Relaxed crystal structures

Mg4O3(OH)2 (P-3m1), relaxed in vdW-DF3-opt2:
{"group": "P-3m1", "cell": {"a": 3.034, "c": 11.997}, "sites": [["Mg", "2c", 0, 0, 0.304], ["Mg", "2d", "1/3", "2/3", 0.101], ["O", "1a", 0, 0, 0], ["O", "2d", "1/3", "2/3", 0.3925], ["O", "2d", "1/3", "2/3", 0.7977], ["H", "2d", "1/3", "2/3", 0.4735]]}

Mg(OH)2 (P-3m1), relaxed in vdW-DF3-opt2:
{"group": "P-3m1", "cell": {"a": 3.158, "c": 4.646}, "sites": [["Mg", "1a", 0, 0, 0], ["O", "2d", "1/3", "2/3", 0.2239], ["H", "2d", "1/3", "2/3", 0.4332]]}

Mg(OH)Cl (P21/m), relaxed in vdW-DF3-opt2:
{"group": "P2_1/m", "cell": {"a": 5.855, "b": 3.391, "c": 5.966, "beta": 109.13}, "sites": [["Mg", "2e", 0.2784, 0.25, -0.0148], ["O", "2e", 0.643, 0.25, 0.1698], ["H", "2e", 0.6988, 0.25, 0.3437], ["Cl", "2e", 0.1675, 0.75, 0.2579]]}

Mg4O3F2 (P-3m1), relaxed in vdW-DF3-opt2:
{"group": "P-3m1", "cell": {"a": 3.009, "c": 11.731}, "sites": [["Mg", "2c", 0, 0, 0.3114], ["Mg", "2d", "1/3", "2/3", 0.1036], ["O", "1a", 0, 0, 0], ["F", "2d", "1/3", "2/3", 0.3931], ["O", "2d", "1/3", "2/3", 0.7927]]}

Mg5O4F2 (P-3m1), relaxed in vdW-DF3-opt2:
{"group": "P-3m1", "cell": {"a": 3.007, "c": 14.026}, "sites": [["Mg", "1a", 0, 0, 0], ["O", "2d", "1/3", "2/3", 0.0867], ["Mg", "2d", "1/3", "2/3", 0.8266], ["O", "2c", 0, 0, 0.2601], ["Mg", "2d", "1/3", "2/3", 0.3472], ["F", "2d", "1/3", "2/3", 0.5847]]}

Mg5O4F2 (P-3m1), relaxed in r2SCAN+rVV10:
{"group": "P-3m1", "cell": {"a": 2.987, "c": 13.868}, "sites": [["Mg", "1a", 0, 0, 0], ["O", "2d", "1/3", "2/3", 0.0871], ["Mg", "2d", "1/3", "2/3", 0.8257], ["O", "2c", 0, 0, 0.2615], ["Mg", "2d", "1/3", "2/3", 0.349], ["F", "2d", "1/3", "2/3", 0.5828]]}

Mg(OH)F (P21/m), relaxed in vdW-DF3-opt2:
{"group": "P2_1/m", "cell": {"a": 5.354, "b": 3.116, "c": 5.124, "beta": 110.73}, "sites": [["Mg", "2e", 0.2548, 0.25, -0.0128], ["O", "2e", 0.6551, 0.25, 0.2198], ["H", "2e", 0.7187, 0.25, 0.4239], ["F", "2e", 0.152, 0.75, 0.1991]]}

MgSeO3 (R-3), relaxed in vdW-DF3-opt2:
{"group": "R-3", "cell": {"a": 5.035, "c": 17.806}, "sites": [["Mg", "6c", 0, 0, 0.3344], ["Se", "6c", 0, 0, 0.1052], ["O", "18f", 0.3161, 0.0018, 0.0652]]}

MgSO3 (R-3), relaxed in vdW-DF3-opt2:
{"group": "R-3", "cell": {"a": 4.865, "c": 18.046}, "sites": [["Mg", "6c", 0, 0, 0.333], ["S", "6c", 0, 0, 0.0994], ["O", "18f", 0.2951, -0.0012, 0.0647]]}

MgTeO3 (R-3), relaxed in vdW-DF3-opt2:
{"group": "R-3", "cell": {"a": 5.168, "c": 18.936}, "sites": [["Mg", "6c", 0, 0, 0.334], ["Te", "6c", 0, 0, 0.1046], ["O", "18f", 0.3305, 0.0012, 0.061]]}
